Relaxed point defects in Cu2CdGeTe2Se2 (C2)

Each is one defect in a periodic cell, named by the atoms that it adds and removes. Nearby atoms may have rearranged, and its site needn't be the most stable one. Unless it was free, the lattice is the bulk crystal's, which may come from another functional.

One interstitial F atom (Cd6Cu12FGe6Se12Te12, charge -1), loosely relaxed in r2SCAN+rVV10:
49
Lattice="-3.7469 8.93 -5.3154 3.7469 8.93 5.3154 5.3412 0 -10.6174" pbc="T T T"
Se 2.452 10.348 -13.734
Cu 2.799 5.949 -12.088
Cu 2.945 11.917 -12.027
Te 1.033 7.655 -11.447
Cd 5.388 2.862 -10.539
Te 3.196 4.623 -9.951
Te 3.199 10.524 -9.93
Cu 1.393 8.841 -9.228
Se 5.997 7.359 -8.542
Se -0.394 10.311 -8.526
Se 6.026 13.276 -8.487
Ge 3.998 0.353 -8.251
Ge 3.996 6.106 -7.993
Ge 4.018 12.012 -7.959
Se 2.018 7.38 -7.43
Se 2.034 13.282 -7.402
Cu 0.204 5.933 -6.776
Cu 6.661 8.834 -6.778
Cu 0.216 11.84 -6.791
Te 4.807 4.572 -6.017
Te -1.585 7.574 -5.991
Te 4.861 10.536 -6.002
Cd 2.756 14.848 -5.359
Cd 2.685 2.854 -5.325
Cd 2.744 8.844 -5.332
Te 0.559 4.573 -4.641
Te 6.947 7.433 -4.643
Te 0.595 10.525 -4.645
F 7.386 10.425 -4.472
Cu 5.131 5.853 -3.824
Cu -1.167 8.872 -3.83
Cu 5.132 11.896 -3.816
Se 3.35 7.348 -3.2
Se 3.331 13.349 -3.21
Ge 1.347 0.137 -2.672
Ge 1.362 6.073 -2.661
Ge 1.367 12.055 -2.674
Se -0.641 7.31 -2.118
Se 5.697 10.325 -2.073
Se -0.608 13.337 -2.128
Cu 3.915 8.86 -1.427
Te 2.166 4.556 -0.698
Te 2.133 10.537 -0.686
Cd -0.016 8.835 -0.034
Cd 0.056 14.762 0.022
Te 4.292 7.524 0.698
Cu 2.471 5.91 1.448
Cu 2.521 11.853 1.465
Se 3.131 10.324 3.192

One interstitial F atom (Cd6Cu12FGe6Se12Te12, charge +1), loosely relaxed in r2SCAN+rVV10:
49
Lattice="-3.7469 8.93 -5.3154 3.7469 8.93 5.3154 5.3412 0 -10.6174" pbc="T T T"
Se 2.239 10.412 -13.839
Cu 2.909 5.859 -12.17
Cu 2.871 11.819 -11.998
Te 1.143 7.548 -11.445
Cd 5.314 8.763 -10.568
Cd 5.314 14.793 -10.6
Te 3.189 4.611 -9.929
Te 3.138 10.416 -9.884
Cu 1.21 8.782 -9.166
F -0.368 7.379 -8.643
Se 6.024 13.254 -8.558
Se 6.061 7.32 -8.477
Se -0.428 10.443 -8.512
Ge 4.031 0.163 -8.009
Ge 3.993 12.019 -7.959
Ge 4.075 6.058 -7.937
Se 2.078 13.374 -7.374
Se 2.179 7.389 -7.346
Cu 0.104 6.112 -6.995
Cu 6.702 8.96 -6.85
Cu 0.24 11.951 -6.791
Te 4.833 4.548 -5.959
Te 4.887 10.555 -6.004
Te -1.681 7.634 -5.891
Cd 2.61 2.939 -5.325
Cd 2.764 8.903 -5.249
Cd 2.735 14.879 -5.189
Te 0.479 4.701 -4.784
Te 6.944 7.609 -4.676
Te 0.549 10.544 -4.666
Cu 5.211 5.915 -3.841
Cu -1.273 8.977 -3.783
Cu 5.201 11.838 -3.823
Se 3.369 7.341 -3.205
Se 3.333 13.197 -3.177
Ge 1.407 0.08 -2.698
Ge 1.347 6.109 -2.708
Ge 1.327 11.987 -2.645
Se -0.643 7.362 -2.128
Se 5.77 10.313 -2.085
Se -0.655 13.264 -2.076
Cu 3.93 8.886 -1.478
Te 2.134 4.6 -0.717
Te 2.099 10.466 -0.679
Cd -0.02 2.92 -0.045
Te 4.226 7.546 0.661
Cu 2.542 11.876 1.375
Cu 2.511 5.856 1.501
Se 3.179 10.378 3.134

One interstitial F atom (Cd6Cu12FGe6Se12Te12, atomic moments summing to 0.8 μB), loosely relaxed in r2SCAN+rVV10:
49
Lattice="-3.7469 8.93 -5.3154 3.7469 8.93 5.3154 5.3412 0 -10.6174" pbc="T T T"
Se 2.238 10.409 -13.844
Cu 2.927 5.856 -12.148
Cu 2.881 11.809 -12.009
Te 1.147 7.544 -11.449
Cd 5.317 8.802 -10.58
Cd 5.302 14.784 -10.6
Te 3.194 4.608 -9.917
Te 3.133 10.436 -9.873
Cu 1.213 8.77 -9.176
F -0.385 7.38 -8.649
Se 6.056 7.333 -8.494
Se -0.428 10.433 -8.518
Se 6.03 13.257 -8.548
Ge 4.031 0.161 -8.01
Ge 4.005 12.033 -7.957
Ge 4.079 6.075 -7.933
Se 2.075 13.362 -7.372
Se 2.173 7.391 -7.348
Cu 0.095 6.118 -6.975
Cu 6.7 8.946 -6.841
Cu 0.237 11.936 -6.783
Te 4.839 4.544 -5.965
Te 4.89 10.551 -6.004
Te -1.701 7.63 -5.9
Cd 2.623 2.94 -5.324
Cd 2.761 8.9 -5.247
Cd 2.725 14.888 -5.193
Te 0.502 4.699 -4.768
Te 6.933 7.602 -4.666
Te 0.545 10.539 -4.654
Cu 5.203 5.902 -3.84
Cu -1.28 8.966 -3.791
Cu 5.192 11.837 -3.828
Se 3.368 7.334 -3.201
Se 3.335 13.211 -3.177
Ge 1.405 0.088 -2.706
Ge 1.348 6.108 -2.697
Ge 1.335 11.998 -2.649
Se -0.637 7.365 -2.122
Se 5.779 10.317 -2.089
Se -0.653 13.261 -2.085
Cu 3.94 8.887 -1.484
Te 2.132 4.591 -0.712
Te 2.115 10.479 -0.691
Cd -0.026 2.913 -0.054
Te 4.215 7.549 0.662
Cu 2.556 11.882 1.374
Cu 2.497 5.852 1.493
Se 3.17 10.369 3.129
